Relaxed structures: Pb(001) on Ti2N(111) (anti-rutile structure)

The metal film is strained to fit the substrate, and the learned potential PET-MAD placed it. DFT then relaxed the substrate's upper half and the film's two nearest planes, with the rest of the film rigid.

The substrate's slab alone (24 N and 48 Ti atoms), relaxed in r2SCAN+rVV10:
72
Lattice="-4.199 5.5568 0 -8.9312 -11.1137 0 0 0 28.628" pbc="T T F"
N -11.805 -4.554 5.5
N -6.029 -4.554 5.5
N -4.451 1.003 5.5
Ti -10.179 -3.347 5.558
Ti -4.403 -3.347 5.558
Ti -2.825 2.21 5.558
Ti -8.835 -8.5 5.78
Ti -10.615 -6.19 5.756
Ti -7.257 -2.943 5.78
Ti -9.037 -0.633 5.756
Ti -3.261 -0.633 5.756
Ti -5.68 2.614 5.78
Ti -7.666 -5.766 5.913
Ti -6.088 -0.209 5.913
Ti -0.312 -0.209 5.913
N -10.508 -7.935 6.795
N -8.931 -2.378 6.795
N -3.154 -2.378 6.795
Ti -11.745 -4.508 7.736
Ti -5.968 -4.508 7.736
Ti -4.391 1.049 7.736
Ti -6.383 -7.397 7.915
N -7.636 -5.763 7.95
Ti -8.859 -4.095 7.94
Ti -4.805 -1.84 7.915
N -6.059 -0.206 7.95
N -0.282 -0.206 7.95
Ti -7.281 1.461 7.94
Ti -1.505 1.461 7.94
Ti -3.228 3.717 7.915
Ti -9.287 -6.981 8.15
Ti -7.709 -1.424 8.15
Ti -1.933 -1.424 8.15
N -10.509 -3.576 9.091
N -4.732 -3.576 9.091
N -3.155 1.981 9.091
Ti -7.51 -5.765 10.008
Ti -5.933 -0.208 10.008
Ti -4.355 5.349 10.008
Ti -8.014 -8.626 10.158
N -9.19 -6.94 10.229
Ti -6.436 -3.069 10.158
N -7.613 -1.383 10.229
N -1.836 -1.383 10.229
Ti -4.859 2.488 10.158
Ti -10.396 -5.244 10.333
Ti -4.62 -5.245 10.333
Ti -3.042 0.312 10.333
Ti -10.91 -8.099 10.402
Ti -9.333 -2.542 10.402
Ti -3.556 -2.542 10.402
N -12.214 -4.686 11.376
N -6.438 -4.685 11.376
N -4.86 0.871 11.376
Ti -9.83 -9.826 12.313
Ti -9.119 -7.018 12.278
Ti -8.252 -4.269 12.313
Ti -7.542 -1.461 12.278
Ti -1.765 -1.461 12.278
Ti -6.675 1.288 12.313
Ti -11.817 -6.333 12.496
Ti -6.041 -6.333 12.496
Ti -4.463 -0.776 12.496
N -10.831 -8.084 12.611
Ti -10.966 -3.609 12.594
Ti -5.19 -3.609 12.594
N -9.253 -2.527 12.611
N -3.477 -2.527 12.611
Ti -3.613 1.948 12.594
N -9.987 -5.319 12.673
N -8.409 0.238 12.673
N -2.633 0.238 12.673

The strained film alone (32 Pb atoms), relaxed in r2SCAN+rVV10:
32
Lattice="-4.199 5.5568 0 -8.9312 -11.1137 0 0 0 28.628" pbc="T T F"
Pb -9.832 -9.908 15.002
Pb -7.075 -7.824 15.002
Pb -11.932 -7.13 15.002
Pb -9.174 -5.046 15.002
Pb -6.416 -2.962 15.002
Pb -3.659 -0.878 15.002
Pb -8.516 -0.184 15.002
Pb -5.758 1.9 15.002
Pb -9.503 -7.477 17.3
Pb -6.746 -5.393 17.3
Pb -11.603 -4.698 17.3
Pb -3.988 -3.309 17.3
Pb -8.845 -2.614 17.3
Pb -1.23 -1.225 17.3
Pb -6.087 -0.53 17.3
Pb -3.33 1.553 17.3
Pb -9.831 -9.906 19.935
Pb -7.073 -7.823 19.935
Pb -11.931 -7.128 19.935
Pb -9.173 -5.044 19.935
Pb -6.415 -2.96 19.935
Pb -3.658 -0.877 19.935
Pb -8.515 -0.182 19.935
Pb -5.757 1.902 19.935
Pb -9.502 -7.475 22.412
Pb -6.744 -5.391 22.412
Pb -11.601 -4.697 22.412
Pb -3.987 -3.308 22.412
Pb -8.844 -2.613 22.412
Pb -1.229 -1.224 22.412
Pb -6.086 -0.529 22.412
Pb -3.328 1.555 22.412
